Relaxed structures from a DFT study of interstitial H near the interface of amorphous Al2O3 on β-Ga2O3(-201)

They can include metastable forms and reference structures, such as a clean host or a free molecule. Learned potentials proposed many of the starting structures, and made any amorphous part.

A periodic cell (Al48Ga60HO162, charge +1), relaxed in r2SCAN:
271
Lattice="10.5862 0 0 0.3246 10.5813 0 0 0 25.3893" pbc="T T T"
Al 0.443 9.86 0.05
Ga 3.668 6.62 0.213
Ga 5.96 8.622 0.153
Ga 7.707 0.177 0.367
Ga 9.979 2.019 0.514
Ga 1.695 4.2 0.48
O 3.418 4.759 0.808
O 5.442 6.881 0.76
O 6.43 4.059 1.003
O 0.384 5.464 1.014
O 7.594 9.056 1.016
O 1.032 2.622 1.133
O 4.764 9.922 1.081
O 9.565 0.35 1.222
O 8.406 6.165 1.186
O 3.877 1.892 1.296
O 8.843 3.325 1.327
O 2.608 7.64 1.296
O 10.488 8.426 1.309
O 1.841 10.377 1.345
O 6.622 1.284 1.438
Ga 6.457 5.827 2.004
Ga 4.229 3.702 2.243
Ga 8.663 8.015 2.192
Ga 3.219 9.223 2.176
Ga 2.086 1.524 2.292
Ga 1.04 7.163 2.286
Ga 7.224 2.827 2.424
Ga 5.09 0.723 2.469
Ga 9.373 4.931 2.478
Ga 10.839 10.046 2.672
O 4.929 5.261 3.104
O 7.105 7.306 3.148
O 2.709 3.148 3.249
O 3.324 0.328 3.319
O 5.469 2.548 3.34
O 7.665 4.574 3.322
O 9.91 6.671 3.268
O 2.083 5.956 3.399
O 4.296 8.128 3.406
O 1.491 8.778 3.431
O 0.605 1.033 3.499
O 10.501 3.873 3.53
O 9.246 9.393 3.473
O 8.321 1.738 3.579
O 6.439 10.181 3.575
Ga 3.777 6.451 3.974
Ga 1.604 4.33 4.115
Ga 5.987 8.461 4.057
Ga 7.786 0.073 4.155
Ga 9.989 2.225 4.176
Ga 9.75 6.854 5.148
Ga 3.198 0.492 5.191
Ga 5.378 2.633 5.222
Ga 7.558 4.737 5.188
Ga 1.385 8.919 5.285
O 4.905 0.935 5.714
O 7.083 3.052 5.74
O 9.266 5.166 5.706
O 0.858 7.232 5.732
O 3.08 9.392 5.748
O 4.209 3.825 5.938
O 6.405 5.934 5.924
O 3.662 6.571 5.864
O 8.602 8.029 5.948
O 5.857 8.667 5.922
O 7.692 0.237 5.996
O 2.057 1.692 5.969
O 9.87 2.366 6.009
O 1.472 4.461 5.956
O 10.793 10.142 5.982
Ga 0.501 1.11 7.006
Ga 8.105 2.002 7.024
Ga 2.674 3.227 6.994
Ga 10.278 4.121 7.008
Ga 4.852 5.357 6.951
Ga 1.893 6.207 6.981
Ga 7.053 7.456 6.971
Ga 4.104 8.325 6.961
Ga 9.23 9.566 6.995
Ga 6.262 10.458 6.984
O 9.319 0.754 8.009
O 6.545 1.424 8.004
O 0.916 2.878 8.003
O 8.725 3.549 8.018
O 3.102 5 7.991
O 0.338 5.64 8.01
O 5.278 7.091 7.98
O 2.524 7.759 7.954
O 7.463 9.207 7.993
O 4.718 9.871 7.979
O 1.55 0.035 8.213
O 3.729 2.163 8.202
O 5.895 4.292 8.2
O 8.087 6.393 8.208
O 10.276 8.496 8.211
Ga 3.243 0.483 8.773
Ga 5.405 2.623 8.799
Ga 7.572 4.738 8.813
Ga 9.772 6.83 8.806
Ga 1.382 8.939 8.784
Ga 9.197 0.899 9.87
Ga 0.789 3.033 9.866
Ga 2.981 5.139 9.866
Ga 5.173 7.239 9.853
Ga 7.349 9.352 9.86
O 0.311 1.342 10.406
O 2.495 3.453 10.402
O 4.676 5.57 10.43
O 6.867 7.67 10.418
O 9.043 9.793 10.412
O 3.123 0.63 10.626
O 8.037 2.108 10.623
O 10.213 4.235 10.622
O 1.823 6.335 10.649
O 4.003 8.434 10.602
O 1.254 9.082 10.635
O 6.186 10.567 10.601
O 5.295 2.764 10.654
O 7.469 4.885 10.673
O 9.663 6.981 10.664
Ga 1.354 0.272 11.632
Ga 6.483 1.521 11.643
Ga 4.642 9.976 11.62
Ga 3.534 2.403 11.666
Ga 8.667 3.651 11.656
Ga 5.7 4.522 11.712
Ga 0.258 5.759 11.683
Ga 7.89 6.623 11.716
Ga 2.455 7.865 11.657
Ga 10.085 8.729 11.67
O 1.988 1.801 12.641
O 10.707 10.281 12.632
O 4.738 1.168 12.71
O 6.932 3.293 12.731
O 4.129 3.949 12.666
O 6.322 6.062 12.706
O 8.527 8.169 12.666
O 2.88 9.606 12.66
O 7.522 0.446 12.831
O 9.715 2.579 12.829
O 1.301 4.674 12.844
O 9.118 5.407 12.774
O 0.688 7.529 12.776
O 5.681 8.908 12.824
O 3.463 6.84 12.936
Ga 9.219 0.901 13.348
Ga 0.824 2.998 13.389
Ga 7.365 9.351 13.405
Ga 2.967 5.147 13.451
Ga 5.157 7.27 13.462
Al 2.797 9.74 14.428
Al 4.673 1.217 14.513
Al 6.886 3.385 14.526
Al 9.141 5.491 14.599
Al 0.567 7.645 14.59
O 4.456 10.159 14.938
O 6.302 1.766 15.002
O 1.299 0.247 15.147
O 8.539 3.87 15.088
O 0.192 5.978 15.11
O 2.173 8.241 15.145
O 9.084 0.998 15.185
O 0.741 2.917 15.216
O 5.667 4.533 15.202
O 7.266 9.501 15.246
O 2.882 5.056 15.26
O 8.015 6.681 15.309
O 5.334 7.38 15.307
O 3.531 2.315 15.352
O 9.992 8.764 15.382
Al 6.433 6.074 15.906
Al 1.864 1.72 16.002
Al 7.311 0.671 16.102
Al 4.063 3.906 16.093
Al 9.649 2.73 16.211
Al 5.564 9.063 16.155
Al 10.497 10.359 16.168
Al 1.363 5.17 16.437
Al 8.461 8.31 16.406
Al 2.356 8.318 16.945
O 5.656 0.14 17.067
O 0.112 1.375 17.123
O 7.981 2.234 17.113
O 10.478 4.182 17.172
O 8.738 10.205 17.22
O 1.517 6.799 17.333
O 6.753 8.101 17.324
O 3.958 9.06 17.256
O 2.645 4.188 17.428
O 6.928 5.261 17.387
O 2.611 1.04 17.541
O 1.037 9.446 17.459
O 5.091 3.534 17.665
O 9.312 7.22 17.69
Al 4.103 0.156 17.916
Al 6.97 3.43 18.09
Al 1.087 0.427 18.274
Al 8.203 5.977 18.346
Al 0.331 7.479 18.648
Al 3.809 4.147 18.717
Al 7.806 0.611 18.78
Al 10.22 4.136 18.899
O 8.465 4.292 18.989
Al 6.637 8.334 19.087
O 6.618 1.961 19.195
O 10.728 5.783 19.511
O 2.116 7.951 19.617
O 4.366 0.48 19.672
O 4.173 5.598 19.656
O 7.471 6.856 19.697
O 4.94 8.393 19.713
O 7.552 9.696 19.689
O 9.146 0.738 19.883
O 0.454 2.908 19.866
O 10.305 8.62 19.919
O 1.173 0.206 19.951
O 3.478 2.974 20
Al 3.625 7.222 20.087
Al 5.195 2.096 20.279
Al 1.934 3.096 20.812
Al 1.242 9.138 20.837
Al 9.06 9.668 20.838
Al 4.414 9.752 20.804
Al 10.538 1.308 20.884
O 5.773 3.754 20.979
Al 0.344 5.879 21.244
Al 5.021 5.347 21.336
Al 7.978 6.572 21.358
O 1.642 4.691 21.663
O 9.242 5.306 21.759
O 4.103 6.919 21.783
O 2.916 9.463 21.78
O 8.63 8.1 21.904
O 10.607 10.293 21.922
O 5.359 1.513 22.008
O 1.597 1.853 21.963
O 0.925 7.358 21.979
O 6.421 6.271 22.081
O 5.545 9.37 22.106
O 7.835 0.041 22.325
O 9.531 2.278 22.25
Al 6.175 0.123 22.742
Al 8.809 3.813 22.711
Al 5.545 3.163 22.752
O 4.263 4.476 22.786
Al 5.486 7.683 22.816
Al 9.29 0.696 23.227
Al 2.606 4.779 23.162
O 7.14 3.634 23.375
Al 8.621 8.361 23.644
Al 3.117 9.425 23.566
Al 1.752 1.715 23.683
Al 1.008 7.399 23.703
O 6.915 8.023 23.989
O 3.063 0.529 24.137
O 1.948 3.445 24.149
O 2.205 6.153 24.221
O 9.891 7.124 24.203
O 4.285 8.175 24.199
O 1.542 8.957 24.271
O 0.273 1.006 24.398
O 4.952 2.54 24.408
O 9.217 4.356 24.407
O 9.399 9.771 24.405
O 5.946 0.072 24.512
O 8.368 1.736 24.744
H 4.718 3.286 24.975
Al 7.681 3.456 25.128
Al 4.486 0.946 25.212
Al 9.58 5.814 25.3

A periodic cell (Al48Ga60HO162, charge +1), relaxed in r2SCAN:
271
Lattice="10.5862 0 0 0.3246 10.5813 0 0 0 25.3893" pbc="T T T"
Al 0.476 9.934 0.021
Ga 5.969 8.699 0.112
Ga 3.659 6.691 0.208
Ga 9.893 2.25 0.326
H 5.423 4.46 0.299
Ga 7.843 0.125 0.402
Ga 1.691 4.244 0.42
O 3.402 4.837 0.842
O 5.433 6.96 0.795
O 6.175 4.214 0.866
O 0.969 2.693 1.102
O 0.391 5.507 1.071
O 7.595 9.085 1.056
O 4.768 9.977 1.109
O 9.596 0.471 1.181
O 8.391 6.143 1.158
O 6.674 1.492 1.262
O 3.875 1.946 1.262
O 8.685 3.365 1.326
O 2.599 7.695 1.296
O 10.489 8.491 1.312
O 1.852 10.429 1.315
Ga 6.44 5.955 2.061
Ga 2.046 1.577 2.226
Ga 8.699 8.022 2.179
Ga 3.21 9.275 2.178
Ga 4.189 3.75 2.25
Ga 1.028 7.183 2.255
Ga 5.051 0.789 2.422
Ga 9.343 4.945 2.451
Ga 7.329 2.783 2.562
Ga 10.835 10.095 2.628
O 4.92 5.305 3.123
O 2.686 3.179 3.242
O 7.122 7.37 3.179
O 3.314 0.388 3.301
O 5.504 2.571 3.307
O 7.596 4.601 3.294
O 9.88 6.698 3.257
O 2.069 6.007 3.408
O 4.293 8.176 3.405
O 1.488 8.824 3.412
O 0.634 1.051 3.493
O 10.465 3.899 3.53
O 9.265 9.415 3.462
O 6.463 10.265 3.502
O 8.374 1.696 3.626
Ga 3.762 6.503 3.978
Ga 5.974 8.551 4.032
Ga 1.577 4.377 4.094
Ga 7.804 0.043 4.195
Ga 10.042 2.233 4.194
Ga 9.732 6.893 5.137
Ga 3.172 0.532 5.167
Ga 5.366 2.654 5.212
Ga 7.534 4.777 5.184
Ga 1.363 8.963 5.26
O 4.89 0.959 5.691
O 7.081 3.073 5.703
O 9.245 5.199 5.686
O 0.839 7.275 5.722
O 3.06 9.431 5.737
O 4.201 3.853 5.922
O 1.455 4.494 5.941
O 6.387 5.972 5.918
O 3.648 6.61 5.864
O 8.588 8.071 5.943
O 5.851 8.72 5.901
O 7.675 0.259 6.013
O 2.038 1.725 5.966
O 9.864 2.396 6.015
O 10.772 10.18 5.98
Ga 4.836 5.39 6.946
Ga 0.491 1.139 7.017
Ga 8.093 2.034 7.023
Ga 2.66 3.259 6.984
Ga 10.265 4.153 6.999
Ga 1.876 6.243 6.969
Ga 7.039 7.494 6.964
Ga 4.083 8.362 6.951
Ga 9.222 9.594 7.013
Ga 6.243 10.49 6.986
O 2.512 7.787 7.949
O 9.305 0.784 8.013
O 6.526 1.463 7.988
O 0.906 2.909 8.002
O 8.707 3.585 8.001
O 3.089 5.027 7.979
O 0.323 5.672 7.994
O 5.267 7.129 7.968
O 7.448 9.234 7.996
O 4.701 9.903 7.971
O 1.54 0.059 8.213
O 3.718 2.191 8.191
O 5.884 4.32 8.185
O 8.076 6.423 8.197
O 10.268 8.521 8.213
Ga 3.231 0.514 8.773
Ga 5.389 2.656 8.798
Ga 7.558 4.77 8.81
Ga 9.76 6.855 8.805
Ga 1.375 8.962 8.787
Ga 5.168 7.258 9.847
Ga 9.193 0.914 9.878
Ga 0.786 3.049 9.868
Ga 2.976 5.156 9.861
Ga 7.344 9.367 9.867
O 0.311 1.355 10.402
O 2.495 3.468 10.395
O 4.674 5.584 10.417
O 6.863 7.681 10.413
O 9.041 9.805 10.409
O 5.855 0.002 10.598
O 3.119 0.645 10.624
O 8.03 2.123 10.62
O 10.207 4.249 10.619
O 1.819 6.349 10.646
O 3.998 8.45 10.6
O 1.252 9.095 10.636
O 5.29 2.78 10.652
O 7.464 4.899 10.669
O 9.66 6.995 10.661
Ga 1.352 0.285 11.635
Ga 6.479 1.535 11.646
Ga 4.64 9.989 11.622
Ga 3.53 2.417 11.667
Ga 8.663 3.664 11.657
Ga 5.695 4.536 11.712
Ga 0.256 5.771 11.683
Ga 7.886 6.636 11.717
Ga 2.454 7.876 11.659
Ga 10.082 8.74 11.673
O 1.984 1.815 12.637
O 10.704 10.292 12.629
O 4.734 1.177 12.709
O 6.929 3.302 12.731
O 4.125 3.964 12.662
O 6.319 6.074 12.701
O 8.523 8.18 12.663
O 2.878 9.615 12.662
O 7.521 0.451 12.826
O 9.714 2.585 12.823
O 1.3 4.683 12.84
O 9.116 5.418 12.769
O 0.686 7.538 12.778
O 5.682 8.915 12.821
O 3.463 6.848 12.935
Ga 9.216 0.908 13.35
Ga 0.82 3.008 13.392
Ga 7.363 9.36 13.414
Ga 2.964 5.157 13.457
Ga 5.157 7.279 13.467
Al 2.801 9.737 14.434
Al 4.675 1.214 14.516
Al 6.891 3.384 14.532
Al 9.145 5.495 14.596
Al 0.571 7.643 14.596
O 4.459 10.154 14.937
O 6.305 1.762 14.995
O 1.304 0.249 15.143
O 8.55 3.873 15.073
O 0.197 5.974 15.11
O 9.091 0.987 15.185
O 0.744 2.919 15.218
O 5.671 4.534 15.204
O 2.177 8.236 15.151
O 2.885 5.051 15.263
O 8.02 6.68 15.311
O 5.338 7.378 15.31
O 7.27 9.495 15.253
O 3.533 2.313 15.351
O 9.996 8.758 15.391
Al 6.44 6.074 15.918
Al 1.866 1.719 16.006
Al 7.315 0.675 16.111
Al 4.072 3.9 16.095
Al 9.65 2.732 16.211
Al 5.571 9.058 16.164
Al 10.508 10.356 16.169
Al 1.369 5.159 16.443
Al 8.47 8.295 16.418
Al 2.357 8.311 16.955
O 5.657 0.133 17.062
O 0.119 1.374 17.123
O 7.984 2.25 17.073
O 10.488 4.177 17.181
O 8.734 10.2 17.231
O 1.52 6.786 17.34
O 6.758 8.079 17.333
O 3.963 9.052 17.262
O 2.662 4.178 17.432
O 6.941 5.244 17.388
O 2.618 1.039 17.545
O 1.05 9.451 17.451
O 5.106 3.511 17.662
O 9.322 7.191 17.698
Al 4.107 0.147 17.917
Al 6.984 3.403 18.087
Al 1.093 0.423 18.277
Al 8.221 5.94 18.352
Al 3.828 4.115 18.721
Al 0.339 7.422 18.673
Al 7.806 0.543 18.808
Al 10.23 4.102 18.912
O 8.477 4.255 18.988
Al 6.642 8.269 19.105
O 6.637 1.916 19.177
O 10.728 5.743 19.547
O 2.125 7.903 19.632
O 4.382 0.442 19.672
O 4.196 5.556 19.672
O 7.493 6.8 19.715
O 4.944 8.335 19.725
O 7.557 9.632 19.703
O 9.154 0.68 19.89
O 0.477 2.871 19.861
O 10.318 8.576 19.921
O 1.182 0.169 19.95
O 3.51 2.939 20.005
Al 3.628 7.17 20.116
Al 5.228 2.061 20.283
Al 1.958 3.061 20.811
Al 1.251 9.1 20.839
Al 9.07 9.597 20.848
Al 4.426 9.71 20.796
Al 10.546 1.268 20.887
O 5.83 3.716 20.985
Al 5.053 5.296 21.345
Al 0.36 5.822 21.289
Al 8.009 6.485 21.38
O 1.695 4.655 21.671
O 9.276 5.237 21.834
O 4.104 6.855 21.814
O 2.928 9.43 21.774
O 8.66 8.022 21.916
O 10.621 10.23 21.919
O 5.415 1.474 21.992
O 1.601 1.819 21.952
O 0.933 7.316 22.006
O 6.434 6.236 22.083
O 5.546 9.32 22.104
O 9.532 2.197 22.234
O 8.161 10.528 22.326
Al 6.178 0.065 22.75
Al 5.649 3.134 22.762
O 4.336 4.421 22.81
Al 5.501 7.638 22.822
Al 8.943 3.733 22.868
Al 9.29 0.626 23.196
Al 2.679 4.758 23.164
O 7.254 3.679 23.468
Al 3.123 9.42 23.556
Al 1.76 1.716 23.669
Al 0.995 7.37 23.732
Al 8.639 8.289 23.657
O 6.93 7.966 24.002
O 3.085 0.542 24.112
O 2.086 3.404 24.154
O 2.21 6.12 24.238
O 9.88 7.037 24.235
O 4.281 8.162 24.203
O 1.55 8.947 24.271
O 0.266 1.02 24.365
O 5.339 2.439 24.435
O 9.775 4.127 24.418
O 9.433 9.711 24.409
O 6.231 10.514 24.523
O 8.298 1.622 24.648
Al 6.958 2.837 25.11
Al 4.513 1.006 25.151
Al 9.588 5.658 25.283

A periodic cell (Al48Ga60HO162, net moment 1 μB), relaxed in r2SCAN:
271
Lattice="10.5862 0 0 0.3246 10.5813 0 0 0 25.3893" pbc="T T T"
Al 0.444 9.855 0.049
Ga 3.672 6.605 0.218
Ga 5.96 8.618 0.151
Ga 7.708 0.177 0.363
Ga 9.983 2.016 0.511
Ga 1.696 4.192 0.481
O 5.447 6.877 0.746
O 3.423 4.749 0.792
O 6.438 4.055 0.982
O 0.388 5.461 1.001
O 7.6 9.053 0.999
O 1.039 2.609 1.121
O 4.767 9.92 1.064
O 9.563 0.347 1.211
O 8.409 6.164 1.173
O 3.878 1.884 1.288
O 8.846 3.32 1.312
O 2.608 7.64 1.28
O 10.489 8.426 1.295
O 1.839 10.373 1.334
O 6.621 1.282 1.424
Ga 6.459 5.821 1.996
Ga 4.226 3.697 2.244
Ga 8.663 8.012 2.188
Ga 3.219 9.218 2.172
Ga 2.087 1.518 2.291
Ga 1.042 7.16 2.28
Ga 7.223 2.824 2.416
Ga 5.091 0.72 2.466
Ga 9.374 4.931 2.475
Ga 10.838 10.043 2.67
O 4.933 5.258 3.092
O 7.106 7.304 3.138
O 2.708 3.14 3.245
O 3.324 0.32 3.312
O 5.471 2.541 3.334
O 7.665 4.57 3.312
O 9.91 6.672 3.259
O 2.086 5.954 3.392
O 4.295 8.125 3.399
O 1.492 8.775 3.424
O 0.604 1.029 3.493
O 10.503 3.87 3.524
O 9.245 9.392 3.465
O 8.321 1.736 3.571
O 6.439 10.176 3.568
Ga 3.782 6.446 3.979
Ga 1.607 4.329 4.116
Ga 5.986 8.454 4.057
Ga 7.785 0.071 4.155
Ga 9.988 2.223 4.176
Ga 9.747 6.854 5.143
Ga 3.197 0.49 5.186
Ga 5.378 2.63 5.218
Ga 7.556 4.737 5.181
Ga 1.384 8.917 5.279
O 4.902 0.933 5.719
O 7.082 3.052 5.744
O 9.264 5.165 5.708
O 0.855 7.232 5.737
O 3.077 9.391 5.753
O 4.209 3.822 5.94
O 6.404 5.933 5.926
O 3.659 6.572 5.873
O 5.854 8.668 5.926
O 7.691 0.237 5.998
O 2.055 1.688 5.972
O 9.867 2.364 6.011
O 1.468 4.46 5.961
O 8.601 8.029 5.952
O 10.792 10.139 5.984
Ga 0.5 1.108 7.003
Ga 8.103 2.001 7.024
Ga 2.673 3.225 6.992
Ga 10.277 4.121 7.008
Ga 4.851 5.355 6.95
Ga 1.892 6.206 6.983
Ga 7.052 7.454 6.97
Ga 4.101 8.323 6.964
Ga 9.229 9.564 6.993
Ga 6.259 10.455 6.985
O 9.318 0.752 8.013
O 6.546 1.42 8.014
O 0.915 2.876 8.007
O 8.727 3.545 8.028
O 3.101 4.996 7.997
O 0.339 5.637 8.021
O 5.279 7.089 7.986
O 2.525 7.755 7.969
O 7.462 9.206 7.998
O 4.717 9.867 7.992
O 1.543 0.039 8.226
O 3.723 2.166 8.214
O 5.891 4.295 8.212
O 8.082 6.397 8.22
O 10.27 8.5 8.224
Ga 3.24 0.482 8.774
Ga 5.403 2.622 8.8
Ga 7.572 4.737 8.814
Ga 9.771 6.83 8.808
Ga 1.38 8.938 8.786
Ga 9.195 0.899 9.867
Ga 0.787 3.033 9.864
Ga 2.979 5.139 9.865
Ga 5.173 7.239 9.852
Ga 7.348 9.352 9.859
O 0.304 1.347 10.424
O 2.489 3.457 10.419
O 4.67 5.574 10.447
O 6.862 7.674 10.436
O 9.037 9.798 10.43
O 3.12 0.631 10.635
O 8.038 2.105 10.637
O 10.213 4.232 10.636
O 4.004 8.431 10.617
O 1.252 9.083 10.645
O 6.186 10.564 10.615
O 5.293 2.764 10.663
O 7.467 4.886 10.682
O 1.824 6.332 10.664
O 9.661 6.981 10.673
Ga 1.353 0.272 11.634
Ga 6.481 1.521 11.644
Ga 4.641 9.975 11.621
Ga 3.533 2.402 11.668
Ga 8.665 3.651 11.658
Ga 5.699 4.522 11.714
Ga 0.257 5.758 11.686
Ga 7.89 6.623 11.719
Ga 2.454 7.865 11.66
Ga 10.084 8.729 11.673
O 10.708 10.278 12.647
O 4.737 1.169 12.719
O 1.99 1.797 12.656
O 6.931 3.293 12.74
O 4.131 3.946 12.681
O 6.324 6.059 12.722
O 8.529 8.166 12.68
O 2.879 9.606 12.669
O 7.516 0.451 12.847
O 9.709 2.584 12.845
O 9.117 5.407 12.784
O 0.686 7.53 12.785
O 5.675 8.912 12.84
O 1.295 4.678 12.86
O 3.459 6.844 12.95
Ga 9.217 0.901 13.347
Ga 0.823 2.998 13.389
Ga 7.364 9.351 13.405
Ga 2.967 5.147 13.452
Ga 5.156 7.269 13.463
Al 2.796 9.742 14.431
Al 4.672 1.22 14.516
Al 6.884 3.387 14.529
Al 9.14 5.493 14.602
Al 0.566 7.647 14.591
O 4.452 10.164 14.948
O 6.298 1.77 15.013
O 8.535 3.873 15.1
O 0.189 5.981 15.12
O 1.297 0.246 15.155
O 9.083 1.001 15.189
O 0.74 2.918 15.221
O 5.665 4.534 15.21
O 2.17 8.243 15.151
O 7.264 9.502 15.249
O 2.881 5.058 15.264
O 8.015 6.681 15.318
O 5.332 7.381 15.314
O 3.53 2.317 15.359
O 9.991 8.765 15.386
Al 6.43 6.075 15.909
Al 1.863 1.722 16.004
Al 7.312 0.67 16.101
Al 4.062 3.908 16.094
Al 9.648 2.73 16.211
Al 5.563 9.065 16.156
Al 10.497 10.361 16.167
Al 1.362 5.171 16.437
Al 8.46 8.312 16.407
Al 2.355 8.32 16.948
O 5.656 0.139 17.071
O 0.111 1.376 17.126
O 7.982 2.232 17.121
O 10.478 4.183 17.174
O 8.739 10.205 17.22
O 1.517 6.799 17.335
O 6.755 8.103 17.327
O 3.956 9.06 17.258
O 2.644 4.188 17.431
O 6.924 5.264 17.394
O 2.609 1.04 17.543
O 1.034 9.446 17.461
O 5.091 3.533 17.667
O 9.312 7.222 17.691
Al 4.101 0.156 17.916
Al 6.969 3.432 18.094
Al 1.084 0.428 18.275
Al 8.202 5.98 18.348
Al 0.332 7.482 18.649
Al 3.809 4.149 18.717
Al 7.811 0.617 18.776
Al 10.221 4.14 18.901
O 8.466 4.295 18.989
Al 6.639 8.34 19.088
O 6.62 1.963 19.196
O 10.729 5.786 19.51
O 4.173 5.603 19.648
O 2.117 7.954 19.611
O 4.365 0.484 19.668
O 7.472 6.862 19.698
O 4.94 8.399 19.703
O 7.556 9.702 19.685
O 9.154 0.743 19.872
O 0.458 2.911 19.861
O 10.305 8.624 19.915
O 1.178 0.205 19.95
O 3.477 2.975 19.998
Al 3.627 7.228 20.081
Al 5.194 2.1 20.276
Al 1.934 3.099 20.813
Al 1.242 9.138 20.84
Al 9.062 9.676 20.839
Al 4.417 9.756 20.802
Al 10.543 1.31 20.884
O 5.773 3.759 20.969
Al 0.345 5.883 21.244
Al 5.022 5.351 21.332
Al 7.979 6.578 21.36
O 1.643 4.694 21.658
O 9.242 5.309 21.75
O 4.109 6.924 21.772
O 2.921 9.465 21.775
O 8.631 8.106 21.903
O 10.608 10.295 21.914
O 5.357 1.516 22
O 1.597 1.852 21.958
O 0.925 7.367 21.97
O 6.421 6.272 22.077
O 5.561 9.372 22.086
O 9.535 2.281 22.238
O 7.839 0.056 22.306
Al 6.181 0.128 22.733
Al 5.543 3.164 22.75
Al 8.81 3.813 22.704
O 4.261 4.476 22.772
Al 5.488 7.69 22.813
Al 9.29 0.701 23.228
Al 2.606 4.777 23.163
O 7.142 3.631 23.362
Al 8.624 8.355 23.648
Al 3.119 9.427 23.565
Al 1.754 1.714 23.681
Al 1.01 7.399 23.698
O 6.917 8.024 23.98
O 3.067 0.531 24.126
O 1.949 3.442 24.14
O 2.205 6.157 24.202
O 9.893 7.119 24.19
O 4.293 8.188 24.181
O 1.54 8.96 24.258
O 0.274 1.004 24.385
O 4.949 2.541 24.399
O 9.217 4.358 24.391
O 9.403 9.769 24.39
O 5.951 0.077 24.497
O 8.371 1.733 24.726
H 4.738 3.283 24.982
Al 7.688 3.454 25.12
Al 4.492 0.942 25.21
Al 9.584 5.81 25.295
